Relaxed structures from a DFT study of Cr at the coincidence interface of Cu(111) with O-terminated α-Al2O3(0001)

They can include metastable forms and reference structures, such as a clean host or a free molecule. Learned potentials proposed many of the starting structures, and made any amorphous part.

A slab (Al32Cu90O60), relaxed in r2SCAN with the first 33 atoms held:
182
Lattice="8.8491 2.1896 0 -6.3208 6.5688 0 0 0 36.83" pbc="T T F"
Al 1.896 1.819 15.084
Al 6.302 2.927 15.069
Al -1.266 5.081 15.069
Al 3.181 6.208 15.069
Al -0.605 2.545 15.293
Al 3.775 3.622 15.293
Al -3.803 5.859 15.293
Al 0.632 6.928 15.314
O 2.903 0.744 16.211
O 0.462 1.484 16.211
O 2.323 3.228 16.211
O 4.885 2.6 16.274
O -0.275 4.017 16.274
O 6.787 4.305 16.273
O -2.702 4.812 16.273
O 4.131 5.099 16.273
O 3.607 7.599 16.274
O 7.2 1.836 16.356
O 1.787 5.976 16.356
O -0.77 6.404 16.356
Cu 5.689 5.469 17.374
Cu 0.541 5.309 17.663
Cu 2.08 7.659 17.663
Cu -0.724 7.817 17.663
Cu 7.022 3.241 17.867
Cu 3.093 5.428 17.867
Cu -1.898 5.547 17.867
Cu 0.682 1.07 17.967
Cu 3.152 1.141 17.967
Cu -0.692 3.242 17.968
Cu 1.855 3.245 17.967
Cu 4.423 3.349 17.968
Cu -4.363 5.435 17.968
O -3.675 4.861 6.317
O 2.102 4.123 6.498
O 3.896 7.136 6.696
O 1.995 5.362 6.922
O 0.818 1.187 7.195
O 6.439 2.695 7.204
O 2.14 0.558 7.261
Al 6.187 4.351 7.288
O -0.256 6.458 7.329
O -1.205 3.151 7.478
O 2.699 3.229 7.466
O -2.887 5.135 7.475
O 4.541 4.858 7.577
Al 3.226 6.104 8.197
Al 0.45 7.848 8.184
Al -1.083 5.252 8.268
Al 1.886 1.922 8.426
Al 3.948 3.702 8.846
Al -3.814 5.925 8.847
O 2.154 7.435 8.911
Al -0.725 2.604 9.076
O 3.32 2.176 9.549
O -2.223 6.19 9.541
O 0.929 2.882 9.605
O 2.771 4.909 9.599
O 0.076 5.318 9.64
O 4.45 6.614 9.626
O 1.515 0.528 9.709
O 5.926 1.548 9.698
O 7.752 3.274 9.711
O -1.748 3.815 9.769
O 5.373 4.019 9.759
Al 2.494 8.672 10.42
Al 1.264 4.426 10.525
Al -1.843 7.669 10.531
Al -3.179 3.317 10.633
Al 6.332 2.919 10.855
Al 1.879 1.807 11.047
Al -1.233 5.108 10.964
Al 3.199 6.138 11.001
O 2.267 3.386 11.805
O 1.658 5.757 11.807
O -3.247 7.313 11.828
O 3.485 7.722 11.769
O 1.176 8.386 11.802
O 0.389 1.349 11.88
O 4.828 2.439 11.855
O -0.083 4.031 11.882
O 6.66 4.454 11.899
O -2.781 4.663 11.872
O 4.323 5.139 11.896
O -0.924 6.626 11.875
Al -0.637 2.543 12.743
Al 3.811 3.623 12.738
Al -3.808 5.844 12.731
Al 0.63 6.94 12.722
Al 8.828 2.197 13.159
Al -3.145 3.277 13.222
Al 1.262 4.365 13.201
Al -1.889 7.652 13.19
O 3.374 2.284 14.029
O 0.756 2.865 14.045
O -4.768 6.86 14.016
O -1.059 1.177 14.069
O -1.601 3.583 14.083
O 5.167 3.974 14.081
O -4.202 4.476 14.063
O 2.817 4.694 14.053
O 0.239 5.568 14.088
O -2.4 6.155 14.069
O 2.016 7.264 14.071
O -0.343 7.958 14.088
Cu 0.632 6.928 19.71
Cu -1.931 2.523 19.893
Cu 5.695 2.529 19.9
Cu 8.218 2.515 19.906
Cu -3.122 4.722 19.893
Cu -0.618 4.753 19.9
Cu 1.867 4.754 19.906
Cu 4.419 4.78 19.893
Cu -1.867 6.946 19.906
Cu 3.141 6.932 19.9
Cu 0.618 2.538 19.978
Cu 3.159 2.566 19.978
Cu -4.408 6.922 19.978
Cu 6.942 1.795 21.945
Cu -0.612 6.194 21.947
Cu 1.884 6.211 21.946
Cu -0.651 1.798 21.985
Cu 1.895 1.814 22.021
Cu 4.425 1.808 21.99
Cu -1.888 3.991 21.955
Cu 0.634 4.009 21.99
Cu 3.154 4.026 21.985
Cu 5.672 4 21.954
Cu -5.696 6.194 21.988
Cu -3.139 6.186 21.985
Cu 4.429 6.207 21.955
Cu -0.631 3.274 24.033
Cu 4.417 3.264 24.033
Cu 6.934 3.266 24.028
Cu -4.435 5.465 24.031
Cu -1.89 5.452 24.028
Cu 0.64 5.467 24.042
Cu 3.156 5.475 24.027
Cu 5.683 5.461 24.014
Cu -0.639 7.636 24.043
Cu 1.879 7.659 24.041
Cu 0.616 1.086 24.052
Cu 3.156 1.07 24.053
Cu 1.9 3.277 24.053
Cu 3.161 2.513 26.104
Cu 5.688 2.519 26.099
Cu -1.889 2.558 26.073
Cu 0.638 2.555 26.105
Cu 8.198 2.56 26.115
Cu -3.192 4.73 26.071
Cu -0.626 4.743 26.099
Cu 1.913 4.721 26.114
Cu 4.427 4.703 26.07
Cu -4.459 6.918 26.103
Cu -1.919 6.897 26.116
Cu 0.624 6.916 26.127
Cu 3.131 6.918 26.095
Cu 5.786 3.997 28.106
Cu -1.958 4.09 28.105
Cu 4.36 6.092 28.099
Cu 1.881 1.8 28.183
Cu 4.454 1.786 28.169
Cu 6.996 1.81 28.19
Cu -0.601 1.899 28.17
Cu 3.216 3.902 28.167
Cu 0.619 4.033 28.169
Cu 1.863 6.12 28.188
Cu -5.743 6.151 28.167
Cu -3.284 6.174 28.164
Cu -0.683 6.229 28.19
Cu 3.269 2.253 30.221
Cu 0.762 2.766 30.223
Cu 7.591 3.159 30.247
Cu 0.271 5.38 30.233
Cu -2.177 6.037 30.248
Cu -4.738 6.909 30.221
Cu 2.087 7.365 30.232
Cu -0.534 7.931 30.231
Cu -1.686 3.439 30.327
Cu 5.077 4.016 30.326
Cu -4.128 4.446 30.336
Cu 2.719 4.898 30.251

A slab (Al32CrCu89O60, net moment 5.1 μB), relaxed in r2SCAN with the first 33 atoms held:
182
Lattice="8.8491 2.1896 0 -6.3208 6.5688 0 0 0 36.83" pbc="T T F"
Al 1.896 1.819 15.084
Al 6.302 2.927 15.069
Al -1.266 5.081 15.069
Al 3.181 6.208 15.069
Al -0.605 2.545 15.293
Al 3.775 3.622 15.293
Al -3.803 5.859 15.293
Al 0.632 6.928 15.314
O 2.903 0.744 16.211
O 0.462 1.484 16.211
O 2.323 3.228 16.211
O 4.885 2.6 16.274
O -0.275 4.017 16.274
O 6.787 4.305 16.273
O -2.702 4.812 16.273
O 4.131 5.099 16.273
O 3.607 7.599 16.274
O 7.2 1.836 16.356
O 1.787 5.976 16.356
O -0.77 6.404 16.356
Cu 5.689 5.469 17.374
Cu 0.541 5.309 17.663
Cu 2.08 7.659 17.663
Cu -0.724 7.817 17.663
Cu 7.022 3.241 17.867
Cu 3.093 5.428 17.867
Cu -1.898 5.547 17.867
Cu 0.682 1.07 17.967
Cu 3.152 1.141 17.967
Cu -0.692 3.242 17.968
Cu 1.855 3.245 17.967
Cu 4.423 3.349 17.968
Cu -4.363 5.435 17.968
O -3.735 4.314 6.508
O 4.147 5.717 7.128
O -0.13 6.001 7.248
O 0.676 1.38 7.349
O -0.786 3.372 7.271
O 3.117 3.19 7.37
O 1.284 5.568 7.413
O -4.468 6.933 7.356
O 0.824 8.277 7.447
O -1.952 2.454 7.48
O 4.544 2.61 7.471
O -2.952 5.08 7.491
Al 6.328 3.037 8.136
Al -1.272 4.922 8.248
Al 2.826 6.116 8.237
Al 2.046 1.94 8.292
Al 0.49 7.043 8.685
Al -0.566 2.433 8.817
Al -3.874 5.891 8.849
Al 3.879 3.592 8.96
O 0.989 2.909 9.516
O -2.223 6.16 9.512
O 2.163 7.232 9.508
O 5.417 4.006 9.584
O 2.778 4.837 9.556
O 4.499 6.568 9.645
O 5.853 1.597 9.669
O 3.261 2.117 9.691
O 7.696 3.217 9.65
O -1.608 3.738 9.664
O 0.093 5.466 9.653
O 1.494 0.49 9.772
Al -3.138 3.328 10.532
Al 1.253 4.403 10.528
Al -1.889 7.625 10.579
Al 2.51 8.734 10.557
Al 6.322 2.91 10.944
Al -1.233 5.104 10.944
Al 3.187 6.213 10.945
Al 1.891 1.798 11.013
O -2.186 2.271 11.833
O 4.815 2.453 11.842
O 2.251 3.376 11.803
O -0.086 4.032 11.836
O -2.764 4.653 11.818
O 4.327 5.121 11.806
O 1.668 5.742 11.808
O 1.155 8.399 11.837
O 0.367 1.36 11.85
O -0.918 6.633 11.856
O -3.247 7.305 11.861
O 3.487 7.732 11.85
Al -0.64 2.555 12.737
Al 3.795 3.646 12.732
Al -3.796 5.828 12.739
Al 0.637 6.923 12.738
Al 8.843 2.192 13.209
Al 1.269 4.367 13.194
Al 5.692 5.463 13.182
Al -1.899 7.655 13.216
O 3.371 2.294 14.022
O 0.75 2.865 14.023
O -1.606 3.583 14.046
O -4.197 4.47 14.042
O 2.825 4.699 14.036
O -4.758 6.869 14.025
O -1.065 1.185 14.052
O 5.17 3.974 14.05
O 0.236 5.565 14.07
O -2.396 6.143 14.057
O 2.011 7.26 14.078
O -0.345 7.956 14.079
Cu 0.632 6.927 19.704
Cu -1.929 2.523 19.896
Cu 5.695 2.531 19.9
Cu 8.22 2.515 19.904
Cu -3.122 4.722 19.897
Cu -0.62 4.751 19.899
Cu 1.867 4.752 19.904
Cu 4.419 4.779 19.898
Cu -1.869 6.947 19.904
Cu 3.143 6.931 19.9
Cu 0.619 2.537 19.977
Cu 3.158 2.566 19.978
Cu -4.408 6.922 19.978
Cu 6.945 1.794 21.935
Cu -0.614 6.195 21.936
Cu 1.883 6.208 21.936
Cu -0.646 1.797 21.988
Cu 1.895 1.814 22.023
Cu 4.423 1.812 21.99
Cu -1.888 3.991 21.961
Cu 0.632 4.004 21.991
Cu 3.151 4.022 21.989
Cu 5.672 4.001 21.961
Cu -5.691 6.193 21.99
Cu -3.141 6.19 21.988
Cu 4.429 6.207 21.962
Cu -0.634 3.265 24.046
Cu 4.414 3.269 24.046
Cu 6.945 3.262 24.021
Cu -4.427 5.465 24.046
Cu -1.894 5.461 24.021
Cu 0.627 5.464 24.022
Cu 3.151 5.465 24.022
Cu 5.683 5.459 24.026
Cu -0.633 7.647 24.022
Cu 1.888 7.646 24.022
Cu 0.63 1.08 24.063
Cu 3.154 1.083 24.062
Cu 1.89 3.268 24.063
Cu -1.905 2.529 26.09
Cu 0.625 2.518 26.147
Cu 3.136 2.544 26.145
Cu 5.706 2.548 26.088
Cu 8.227 2.51 26.085
Cu -3.162 4.728 26.088
Cu -0.662 4.74 26.088
Cu 1.858 4.722 26.085
Cu 4.411 4.729 26.089
Cu -4.417 6.926 26.146
Cu -1.89 6.942 26.084
Cu 0.625 6.914 26.087
Cu 3.152 6.888 26.086
Cu -0.705 1.691 28.133
Cu 4.471 1.902 28.13
Cu 0.504 3.993 28.133
Cu 3.085 4.099 28.133
Cu -5.64 6.079 28.13
Cu -3.046 6.184 28.129
Cu 6.991 1.772 28.166
Cu -1.902 3.929 28.163
Cu 5.62 4.016 28.163
Cu -0.642 6.239 28.166
Cu 1.836 6.153 28.165
Cu 4.467 6.216 28.163
Cr 1.884 1.803 28.567
Cu -0.085 0.21 30.245
Cu -0.496 2.724 30.243
Cu 6.338 2.916 30.205
Cu 3.891 3.399 30.237
Cu 1.504 4.3 30.244
Cu -1.282 5.087 30.204
Cu 5.683 5.448 30.201
Cu -4.042 5.833 30.237
Cu 3.157 6.153 30.202
Cu 0.624 6.912 30.206
Cu -2.065 7.445 30.241
Cu 1.894 1.795 30.952

A slab (Al32Cu90O60), relaxed in r2SCAN with the first 33 atoms held:
182
Lattice="8.8491 2.1896 0 -6.3208 6.5688 0 0 0 36.83" pbc="T T F"
Al 1.896 1.819 15.084
Al 6.302 2.927 15.069
Al -1.266 5.081 15.069
Al 3.181 6.208 15.069
Al -0.605 2.545 15.293
Al 3.775 3.622 15.293
Al -3.803 5.859 15.293
Al 0.632 6.928 15.314
O 2.903 0.744 16.211
O 0.462 1.484 16.211
O 2.323 3.228 16.211
O 4.885 2.6 16.274
O -0.275 4.017 16.274
O 6.787 4.305 16.273
O -2.702 4.812 16.273
O 4.131 5.099 16.273
O 3.607 7.599 16.274
O 7.2 1.836 16.356
O 1.787 5.976 16.356
O -0.77 6.404 16.356
Cu 5.689 5.469 17.374
Cu 0.541 5.309 17.663
Cu 2.08 7.659 17.663
Cu -0.724 7.817 17.663
Cu 7.022 3.241 17.867
Cu 3.093 5.428 17.867
Cu -1.898 5.547 17.867
Cu 0.682 1.07 17.967
Cu 3.152 1.141 17.967
Cu -0.692 3.242 17.968
Cu 1.855 3.245 17.967
Cu 4.423 3.349 17.968
Cu -4.363 5.435 17.968
O -3.718 4.334 6.498
O 4.138 5.764 7.091
O -0.111 5.979 7.245
O 0.677 1.385 7.349
O -0.789 3.369 7.272
O 3.117 3.211 7.376
O 1.299 5.551 7.427
O -4.463 6.942 7.357
O 0.825 8.275 7.449
O -1.96 2.461 7.487
O 4.543 2.614 7.468
O -2.944 5.09 7.489
Al 6.335 3.03 8.121
Al 2.84 6.123 8.248
Al 2.048 1.954 8.283
Al -1.262 4.922 8.252
Al 0.494 7.05 8.675
Al -0.567 2.43 8.819
Al -3.872 5.898 8.849
Al 3.883 3.585 8.968
O 0.989 2.91 9.516
O -2.222 6.159 9.515
O 2.163 7.228 9.519
O 5.42 4.006 9.583
O 2.784 4.835 9.562
O 4.498 6.565 9.631
O 5.855 1.594 9.674
O 3.26 2.112 9.69
O 7.698 3.22 9.66
O -1.606 3.739 9.665
O 0.093 5.467 9.654
O 1.492 0.487 9.776
Al -3.138 3.328 10.53
Al 1.254 4.404 10.527
Al -1.887 7.624 10.58
Al 2.509 8.733 10.559
Al 6.323 2.909 10.941
Al -1.232 5.105 10.945
Al 3.184 6.213 10.945
Al 1.89 1.796 11.012
O -2.187 2.271 11.835
O 4.815 2.453 11.843
O 2.251 3.375 11.804
O -0.086 4.031 11.837
O -2.766 4.653 11.816
O 4.327 5.122 11.806
O 1.668 5.741 11.812
O 1.156 8.4 11.842
O 0.368 1.359 11.855
O -0.919 6.632 11.86
O -3.247 7.306 11.862
O 3.488 7.73 11.853
Al -0.641 2.555 12.737
Al 3.795 3.647 12.731
Al -3.796 5.828 12.739
Al 0.637 6.923 12.738
Al 8.843 2.192 13.208
Al 1.269 4.367 13.193
Al 5.692 5.463 13.181
Al -1.899 7.656 13.215
O 3.371 2.294 14.024
O 0.75 2.866 14.025
O -1.606 3.583 14.047
O -4.197 4.47 14.043
O 2.824 4.699 14.038
O -4.758 6.868 14.027
O -1.065 1.185 14.055
O 5.17 3.974 14.052
O 0.236 5.565 14.072
O -2.396 6.144 14.059
O 2.011 7.26 14.08
O -0.345 7.955 14.082
Cu 0.63 6.928 19.707
Cu -1.934 2.525 19.893
Cu 5.694 2.532 19.901
Cu 8.218 2.516 19.903
Cu -3.126 4.723 19.896
Cu -0.623 4.754 19.9
Cu 1.865 4.752 19.905
Cu 4.416 4.78 19.897
Cu -1.87 6.948 19.905
Cu 3.14 6.931 19.899
Cu 0.616 2.539 19.975
Cu 3.157 2.568 19.977
Cu -4.41 6.923 19.976
Cu 6.942 1.796 21.939
Cu -0.619 6.197 21.942
Cu 1.879 6.206 21.942
Cu -0.654 1.798 21.98
Cu 1.891 1.816 22.015
Cu 4.424 1.816 21.99
Cu -1.897 3.994 21.96
Cu 0.626 4.006 21.987
Cu 3.149 4.025 21.991
Cu 5.669 4.005 21.963
Cu -5.696 6.192 21.984
Cu -3.145 6.191 21.985
Cu 4.422 6.207 21.964
Cu 0.616 1.082 24.04
Cu 3.158 1.088 24.046
Cu -0.653 3.27 24.032
Cu 4.418 3.278 24.049
Cu 6.935 3.266 24.027
Cu -4.435 5.468 24.039
Cu -1.902 5.464 24.028
Cu 0.621 5.459 24.031
Cu 3.145 5.467 24.039
Cu 5.671 5.469 24.038
Cu -0.635 7.648 24.031
Cu 1.882 7.645 24.025
Cu 1.885 3.275 24.052
Cu -1.932 2.533 26.094
Cu 0.589 2.542 26.087
Cu 5.694 2.53 26.109
Cu 8.21 2.512 26.08
Cu 3.155 2.558 26.108
Cu -0.671 4.731 26.093
Cu 1.863 4.717 26.113
Cu 4.406 4.732 26.121
Cu -3.179 4.75 26.107
Cu -4.424 6.941 26.087
Cu -1.896 6.934 26.097
Cu 0.623 6.896 26.095
Cu 3.153 6.905 26.099
Cu -0.704 1.71 28.111
Cu 1.83 1.9 28.117
Cu -5.598 6.183 28.117
Cu 4.403 1.849 28.166
Cu 5.641 3.937 28.181
Cu -1.956 3.958 28.16
Cu 0.498 3.989 28.163
Cu 3.095 4.047 28.188
Cu -0.659 6.184 28.177
Cu 1.909 6.171 28.164
Cu 4.46 6.192 28.184
Cu -3.132 6.275 28.166
Cu 0.673 8.287 28.166
Cu 6.479 2.728 30.246
Cu 4.031 3.199 30.233
Cu -0.974 4.743 30.215
Cu 5.846 5.197 30.225
Cu -3.834 5.377 30.241
Cu 3.233 5.76 30.223
Cu 0.718 6.655 30.216
Cu -1.8 7.158 30.22
Cu 2.07 1.28 30.35
Cu -0.375 2.29 30.344
Cu 1.587 3.872 30.253
Cu 2.513 8.439 30.326

A slab (Al32CrCu89O60, net moment 5.1 μB), relaxed in r2SCAN with the first 33 atoms held:
182
Lattice="8.8491 2.1896 0 -6.3208 6.5688 0 0 0 36.83" pbc="T T F"
Al 1.896 1.819 15.084
Al 6.302 2.927 15.069
Al -1.266 5.081 15.069
Al 3.181 6.208 15.069
Al -0.605 2.545 15.293
Al 3.775 3.622 15.293
Al -3.803 5.859 15.293
Al 0.632 6.928 15.314
O 2.903 0.744 16.211
O 0.462 1.484 16.211
O 2.323 3.228 16.211
O 4.885 2.6 16.274
O -0.275 4.017 16.274
O 6.787 4.305 16.273
O -2.702 4.812 16.273
O 4.131 5.099 16.273
O 3.607 7.599 16.274
O 7.2 1.836 16.356
O 1.787 5.976 16.356
O -0.77 6.404 16.356
Cu 5.689 5.469 17.374
Cu 0.541 5.309 17.663
Cu 2.08 7.659 17.663
Cu -0.724 7.817 17.663
Cu 7.022 3.241 17.867
Cu 3.093 5.428 17.867
Cu -1.898 5.547 17.867
Cu 0.682 1.07 17.967
Cu 3.152 1.141 17.967
Cu -0.692 3.242 17.968
Cu 1.855 3.245 17.967
Cu 4.423 3.349 17.968
Cu -4.363 5.435 17.968
O -3.735 4.315 6.508
O 4.147 5.719 7.128
O -0.13 6 7.248
O 0.675 1.38 7.35
O -0.787 3.372 7.271
O 3.118 3.189 7.37
O 1.284 5.568 7.413
O -4.469 6.932 7.356
O 0.824 8.277 7.447
O -1.952 2.455 7.481
O 4.545 2.61 7.471
O -2.951 5.08 7.491
Al 6.328 3.037 8.137
Al -1.272 4.922 8.248
Al 2.826 6.117 8.237
Al 2.046 1.94 8.291
Al 0.49 7.043 8.685
Al -0.566 2.432 8.816
Al -3.874 5.891 8.849
Al 3.879 3.591 8.96
O 0.989 2.909 9.516
O -2.223 6.16 9.513
O 2.163 7.232 9.508
O 5.417 4.006 9.584
O 2.778 4.837 9.556
O 4.5 6.568 9.644
O 5.853 1.597 9.669
O 3.261 2.117 9.691
O 7.696 3.217 9.65
O -1.608 3.738 9.664
O 0.093 5.465 9.653
O 1.494 0.49 9.773
Al -3.138 3.328 10.532
Al 1.253 4.403 10.528
Al -1.889 7.625 10.579
Al 2.51 8.734 10.557
Al 6.322 2.91 10.944
Al -1.233 5.104 10.944
Al 3.187 6.213 10.945
Al 1.891 1.798 11.013
O -2.186 2.271 11.833
O 4.815 2.453 11.842
O 2.251 3.376 11.803
O -0.086 4.032 11.836
O -2.764 4.653 11.818
O 4.327 5.121 11.806
O 1.669 5.742 11.808
O 1.155 8.399 11.837
O 0.366 1.36 11.85
O -0.918 6.633 11.856
O -3.247 7.305 11.861
O 3.487 7.731 11.85
Al -0.64 2.555 12.737
Al 3.795 3.646 12.732
Al -3.796 5.828 12.739
Al 0.637 6.923 12.738
Al 8.843 2.192 13.208
Al 1.269 4.367 13.194
Al 5.692 5.463 13.182
Al -1.899 7.655 13.216
O 3.371 2.294 14.022
O 0.75 2.865 14.023
O -1.605 3.583 14.046
O -4.197 4.47 14.042
O 2.825 4.699 14.036
O -4.758 6.869 14.025
O -1.065 1.185 14.052
O 5.17 3.974 14.05
O 0.236 5.565 14.07
O -2.396 6.143 14.057
O 2.011 7.26 14.078
O -0.345 7.956 14.079
Cu 0.633 6.927 19.707
Cu -1.93 2.522 19.895
Cu 5.696 2.53 19.901
Cu 8.22 2.515 19.905
Cu -3.123 4.721 19.895
Cu -0.62 4.752 19.896
Cu 1.867 4.753 19.905
Cu 4.419 4.779 19.897
Cu -1.869 6.947 19.905
Cu 3.142 6.931 19.9
Cu 0.618 2.536 19.977
Cu 3.158 2.566 19.979
Cu -4.408 6.921 19.978
Cu 6.947 1.795 21.942
Cu -0.613 6.196 21.935
Cu 1.884 6.21 21.943
Cu -0.647 1.793 21.988
Cu 1.894 1.81 22.022
Cu 4.425 1.812 21.99
Cu -1.888 3.99 21.954
Cu 0.631 4.005 21.983
Cu 3.152 4.026 21.989
Cu 5.674 4 21.961
Cu -5.691 6.191 21.992
Cu -3.14 6.187 21.988
Cu 4.428 6.207 21.962
Cu -0.641 3.265 24.031
Cu 1.89 3.265 24.046
Cu 4.415 3.272 24.038
Cu 6.941 3.262 24.035
Cu -4.429 5.468 24.048
Cu -1.884 5.458 24.019
Cu 0.635 5.458 24.021
Cu 3.153 5.475 24.035
Cu 5.68 5.466 24.02
Cu -0.628 7.644 24.024
Cu 1.893 7.652 24.041
Cu 0.621 1.072 24.064
Cu 3.159 1.073 24.06
Cu -1.93 2.548 26.085
Cu 0.593 2.529 26.094
Cu 3.151 2.536 26.105
Cu 5.68 2.531 26.093
Cu 8.208 2.518 26.14
Cu -0.634 4.723 26.088
Cu 1.892 4.697 26.088
Cu 4.418 4.731 26.087
Cu -3.151 4.756 26.075
Cu -4.448 6.923 26.148
Cu -1.872 6.925 26.093
Cu 0.648 6.889 26.079
Cu 3.169 6.931 26.131
Cu -0.763 1.803 28.136
Cu 1.823 1.909 28.143
Cu 1.951 6.083 28.12
Cu 4.539 6.19 28.118
Cu -3.112 6.28 28.131
Cu 0.563 8.259 28.128
Cu 4.362 1.823 28.172
Cu 5.681 3.932 28.164
Cu -1.906 4.05 28.163
Cu 0.577 3.965 28.168
Cu 3.207 4.028 28.17
Cu -0.589 6.149 28.168
Cr -5.7 6.184 28.564
Cu 2.628 1.19 30.242
Cu 7.094 2.699 30.246
Cu -2.507 2.877 30.204
Cu 4.429 3.249 30.205
Cu 1.899 3.931 30.208
Cu -0.631 4.71 30.207
Cu -3.32 5.232 30.234
Cu 3.544 5.81 30.223
Cu 1.18 6.755 30.241
Cu -1.246 7.281 30.21
Cu 0.238 2.087 30.251
Cu -5.685 6.146 30.949

A slab (Al32Cu90O60), relaxed in r2SCAN with the first 33 atoms held:
182
Lattice="8.8491 2.1896 0 -6.3208 6.5688 0 0 0 36.83" pbc="T T F"
Al 1.896 1.819 15.084
Al 6.302 2.927 15.069
Al -1.266 5.081 15.069
Al 3.181 6.208 15.069
Al -0.605 2.545 15.293
Al 3.775 3.622 15.293
Al -3.803 5.859 15.293
Al 0.632 6.928 15.314
O 2.903 0.744 16.211
O 0.462 1.484 16.211
O 2.323 3.228 16.211
O 4.885 2.6 16.274
O -0.275 4.017 16.274
O 6.787 4.305 16.273
O -2.702 4.812 16.273
O 4.131 5.099 16.273
O 3.607 7.599 16.274
O 7.2 1.836 16.356
O 1.787 5.976 16.356
O -0.77 6.404 16.356
Cu 5.689 5.469 17.374
Cu 0.541 5.309 17.663
Cu 2.08 7.659 17.663
Cu -0.724 7.817 17.663
Cu 7.022 3.241 17.867
Cu 3.093 5.428 17.867
Cu -1.898 5.547 17.867
Cu 0.682 1.07 17.967
Cu 3.152 1.141 17.967
Cu -0.692 3.242 17.968
Cu 1.855 3.245 17.967
Cu 4.423 3.349 17.968
Cu -4.363 5.435 17.968
O -3.718 4.335 6.498
O 4.138 5.765 7.09
O -0.111 5.978 7.245
O 0.677 1.385 7.349
O -0.789 3.369 7.272
O 3.118 3.211 7.376
O 1.3 5.551 7.428
O -4.463 6.942 7.357
O 0.825 8.274 7.449
O -1.96 2.46 7.488
O 4.543 2.614 7.468
O -2.943 5.091 7.489
Al 6.335 3.03 8.122
Al 2.841 6.123 8.248
Al 2.048 1.954 8.283
Al -1.261 4.922 8.252
Al 0.494 7.05 8.675
Al -0.567 2.43 8.819
Al -3.872 5.899 8.849
Al 3.883 3.585 8.969
O 0.989 2.91 9.516
O -2.222 6.159 9.515
O 2.163 7.228 9.52
O 5.421 4.006 9.583
O 2.784 4.835 9.562
O 4.498 6.565 9.631
O 5.855 1.594 9.674
O 3.26 2.112 9.69
O 7.699 3.22 9.66
O -1.606 3.739 9.665
O 0.093 5.467 9.655
O 1.492 0.487 9.776
Al -3.138 3.328 10.529
Al 1.254 4.404 10.527
Al -1.887 7.624 10.58
Al 2.509 8.733 10.559
Al 6.323 2.909 10.941
Al -1.232 5.105 10.945
Al 3.184 6.214 10.945
Al 1.89 1.796 11.012
O -2.187 2.272 11.835
O 4.815 2.453 11.843
O 2.251 3.375 11.804
O -0.086 4.031 11.837
O -2.766 4.653 11.816
O 4.327 5.122 11.806
O 1.668 5.741 11.813
O 1.156 8.4 11.842
O 0.368 1.359 11.855
O -0.919 6.632 11.86
O -3.247 7.306 11.862
O 3.488 7.73 11.853
Al -0.641 2.555 12.737
Al 3.795 3.647 12.731
Al -3.795 5.828 12.739
Al 0.637 6.923 12.738
Al 8.843 2.192 13.208
Al 1.269 4.367 13.193
Al 5.692 5.463 13.181
Al -1.899 7.656 13.216
O 3.371 2.294 14.024
O 0.75 2.866 14.025
O -1.606 3.583 14.047
O -4.197 4.47 14.043
O 2.824 4.699 14.038
O -4.758 6.869 14.027
O -1.065 1.185 14.055
O 5.17 3.974 14.052
O 0.236 5.565 14.072
O -2.396 6.144 14.059
O 2.011 7.26 14.08
O -0.345 7.955 14.082
Cu 0.631 6.927 19.705
Cu -1.931 2.523 19.894
Cu 5.694 2.53 19.899
Cu 8.219 2.515 19.903
Cu -3.123 4.722 19.895
Cu -0.621 4.751 19.9
Cu 1.865 4.751 19.904
Cu 4.417 4.779 19.895
Cu -1.868 6.947 19.906
Cu 3.141 6.93 19.898
Cu 0.618 2.536 19.978
Cu 3.157 2.566 19.98
Cu -4.407 6.922 19.977
Cu 6.942 1.793 21.935
Cu -0.614 6.194 21.94
Cu 1.881 6.206 21.936
Cu -0.651 1.792 21.984
Cu 1.895 1.81 22.024
Cu 4.424 1.814 21.993
Cu -1.89 3.989 21.959
Cu 0.629 4 21.989
Cu 3.147 4.024 21.991
Cu 5.668 4.002 21.958
Cu -5.692 6.19 21.984
Cu -3.137 6.189 21.987
Cu 4.427 6.206 21.958
Cu -0.643 3.255 24.038
Cu 4.405 3.279 24.048
Cu 6.925 3.262 24.02
Cu -4.421 5.468 24.033
Cu -1.884 5.454 24.029
Cu 0.631 5.454 24.024
Cu 3.148 5.475 24.027
Cu 5.676 5.464 24.027
Cu -0.636 7.643 24.029
Cu 1.883 7.65 24.018
Cu 0.62 1.073 24.052
Cu 3.165 1.078 24.063
Cu 1.887 3.265 24.063
Cu -1.932 2.532 26.09
Cu 0.606 2.517 26.122
Cu 3.149 2.534 26.134
Cu 5.653 2.532 26.094
Cu 8.174 2.537 26.079
Cu -3.152 4.738 26.092
Cu -0.63 4.696 26.094
Cu 1.898 4.713 26.1
Cu 4.406 4.751 26.105
Cu -4.426 6.928 26.111
Cu -1.883 6.9 26.113
Cu 0.632 6.889 26.074
Cu 3.166 6.942 26.076
Cu 6.872 1.715 28.104
Cu 1.987 6.191 28.106
Cu -5.764 6.279 28.117
Cu 4.387 1.729 28.188
Cu -0.753 1.795 28.166
Cu 1.851 1.841 28.194
Cu -1.907 3.979 28.174
Cu 0.673 3.973 28.166
Cu 3.207 3.999 28.186
Cu 5.632 3.965 28.16
Cu -0.582 6.079 28.16
Cu -3.179 6.209 28.168
Cu 4.453 6.277 28.164
Cu 2.839 0.986 30.231
Cu 0.381 1.626 30.242
Cu -2.178 2.494 30.216
Cu 4.661 2.956 30.231
Cu 2.021 3.527 30.23
Cu -0.5 4.417 30.218
Cu -2.992 4.932 30.217
Cu 3.853 5.312 30.245
Cu 7.309 2.21 30.339
Cu 1.33 6.155 30.34
Cu -1.026 7.07 30.253
Cu 3.419 7.781 30.318
